Relaxed structures from a DFT study of F on O's site next to a vacancy of O in Al2O3 (R-3c)

They can include metastable forms and reference structures, such as a clean host or a free molecule. Learned potentials proposed many of the starting structures, and made any amorphous part.

A periodic cell (Al76FO112, charge -1), relaxed in r2SCAN:
189
Lattice="4.7594 10.9914 -4.332 7.1392 -9.6175 -4.332 -11.8986 -1.3739 -4.332" pbc="T T T"
O -0.725 -1.481 -11.919
O 1.648 0.106 -11.914
O -0.922 1.37 -11.909
Al -0.001 0.002 -11.07
Al -0.006 -2.732 -10.617
Al -2.381 1.367 -10.577
Al 2.374 1.36 -10.589
O -1.636 -5.366 -9.761
O 0.916 -4.093 -9.841
O -1.651 -2.853 -9.755
O 3.114 -2.846 -9.769
O 0.727 -1.259 -9.755
O -3.836 4.121 -9.752
O -1.646 5.384 -9.754
O -3.837 -4.128 -9.746
O -4.034 -1.279 -9.732
O 5.496 -1.268 -9.744
O -1.455 -0.002 -9.734
O 3.3 -0.011 -9.741
O -4.028 1.248 -9.728
O 0.726 1.258 -9.744
O 5.47 1.256 -9.723
O 3.096 2.83 -9.715
O -1.645 2.857 -9.745
O 0.918 4.117 -9.745
Al -4.767 -5.498 -8.907
Al 0.061 -5.455 -8.906
Al -2.379 -1.381 -8.899
Al 2.371 -1.384 -8.905
Al 7.157 -1.364 -8.913
Al -4.752 2.743 -8.908
Al -0.002 2.74 -8.901
Al -2.377 6.872 -8.915
Al 4.655 2.587 -8.758
Al 2.399 -4.136 -8.478
Al -4.77 -8.248 -8.425
Al -2.369 -4.135 -8.433
Al 4.768 -0.06 -8.415
Al -4.764 -0.008 -8.405
Al -0.003 -0.006 -8.419
Al 9.518 0.004 -8.422
Al -2.377 4.122 -8.425
Al 2.369 4.116 -8.41
Al -4.752 8.249 -8.431
O -0.857 -6.788 -7.671
O -0.932 -9.62 -7.576
O -3.131 -8.372 -7.572
O -5.489 -6.761 -7.58
O -3.313 -5.489 -7.575
O -5.497 -4.235 -7.58
O -0.7 -4.231 -7.601
O 4.1 -4.198 -7.619
O -3.105 -2.648 -7.579
O 1.649 -2.62 -7.592
O 6.427 -2.634 -7.578
O -5.682 -1.385 -7.567
O -0.923 -1.378 -7.578
O 3.838 -1.39 -7.574
O 8.605 -1.375 -7.582
O -3.111 -0.121 -7.573
O 1.644 -0.112 -7.577
O 6.414 -0.126 -7.57
O -5.49 1.483 -7.575
O -0.73 1.481 -7.579
O -3.292 2.728 -7.612
O 1.45 2.737 -7.57
O -5.484 4.01 -7.608
O -0.727 4.014 -7.583
O 8.801 4.01 -7.557
O -7.875 5.617 -7.608
O -3.096 5.632 -7.621
O 1.646 5.609 -7.583
O -5.675 6.88 -7.617
O -0.913 6.882 -7.584
O -3.101 8.145 -7.586
O 4.01 1.406 -7.529
O 8.811 1.461 -7.533
O 6.201 2.698 -7.489
O 3.968 3.958 -7.497
Al 2.126 -6.354 -7.176
Al -4.752 5.504 -6.78
Al -7.139 -6.871 -6.737
Al -2.403 -6.88 -6.747
Al -4.758 -2.754 -6.735
Al 4.772 -2.759 -6.737
Al 0.011 -2.749 -6.738
Al 9.527 -2.749 -6.744
Al -7.139 1.369 -6.73
Al -2.38 1.371 -6.735
Al 2.356 1.355 -6.709
Al 7.149 1.352 -6.716
Al 0.002 5.504 -6.739
Al 4.754 5.47 -6.74
Al -2.369 9.629 -6.735
Al -4.76 -5.494 -6.259
Al -0.006 -5.512 -6.272
Al 4.717 -5.518 -6.274
Al 2.375 -1.387 -6.255
Al 7.142 -1.386 -6.256
Al -4.747 2.766 -6.273
Al -0.002 2.751 -6.254
Al -2.375 6.875 -6.269
Al 2.387 6.873 -6.256
Al 7.137 6.862 -6.271
Al 2.374 -9.491 -6.242
Al -7.139 -1.373 -6.249
Al -2.385 -1.373 -6.249
Al 4.771 2.733 -6.185
Al -9.51 2.753 -6.244
O -3.926 4.259 -5.576
O 5.672 -6.872 -5.417
O -1.65 -5.627 -5.405
O 3.068 -5.593 -5.44
O 7.872 -5.607 -5.408
O -8.788 -4.009 -5.428
O -4.032 -4.009 -5.416
O 0.705 -3.961 -5.397
O 5.483 -4.024 -5.413
O 3.297 -2.756 -5.413
O -6.218 -2.746 -5.413
O -1.472 -2.749 -5.416
O -8.793 -1.486 -5.414
O -4.036 -1.475 -5.406
O 0.72 -1.466 -5.413
O 5.488 -1.496 -5.411
O -6.418 0.115 -5.416
O -1.661 0.114 -5.412
O 3.095 0.093 -5.396
O 5.676 1.348 -5.372
O -8.604 1.357 -5.436
O -3.839 1.387 -5.423
O 0.914 1.375 -5.406
O -1.642 2.636 -5.422
O 3.105 2.614 -5.384
O -6.401 2.651 -5.421
O 0.738 4.234 -5.418
O 5.487 4.231 -5.396
O -1.434 5.508 -5.432
O 3.299 5.494 -5.408
O 0.741 6.764 -5.415
O 5.487 6.753 -5.429
O 3.108 8.36 -5.421
O 0.916 9.636 -5.417
O 3.108 -8.179 -5.277
F 0.775 -7.037 -5.007
Al 4.756 -8.253 -4.562
Al -2.383 -4.125 -4.573
Al 2.357 -4.138 -4.589
Al -9.524 0.002 -4.574
Al -4.774 0.029 -4.557
Al -0.018 0.006 -4.57
Al 4.751 -0.021 -4.559
Al -2.37 4.137 -4.597
Al 2.379 4.118 -4.564
Al 4.763 8.244 -4.592
Al 2.419 -6.928 -4.109
Al 4.748 -2.764 -4.094
Al -4.761 -2.723 -4.084
Al -0.008 -2.743 -4.089
Al -7.158 1.39 -4.075
Al -2.405 1.406 -4.076
Al 2.376 1.369 -4.071
Al 0.004 5.497 -4.088
Al 4.759 5.497 -4.092
O 1.644 -5.414 -3.261
O -5.502 1.318 -3.267
O -3.134 2.907 -3.286
O -0.906 4.116 -3.258
O -0.927 -4.133 -3.248
O 3.83 -4.132 -3.249
O -3.111 -2.853 -3.249
O 1.645 -2.863 -3.245
O -0.744 -1.259 -3.248
O 4.027 -1.272 -3.247
O -5.493 -1.235 -3.246
O -3.311 0.032 -3.238
O 1.448 0 -3.242
O -0.741 1.269 -3.246
O 4.028 1.251 -3.239
O 1.648 2.858 -3.243
O 3.84 4.12 -3.246
O 1.654 5.383 -3.247
Al -2.407 -1.356 -2.401
Al 2.374 -1.379 -2.409
Al -0.005 2.755 -2.407
Al -0.009 0.002 -1.926
O 0.919 -1.37 -1.094
O -1.648 -0.112 -1.076
O 0.723 1.485 -1.082
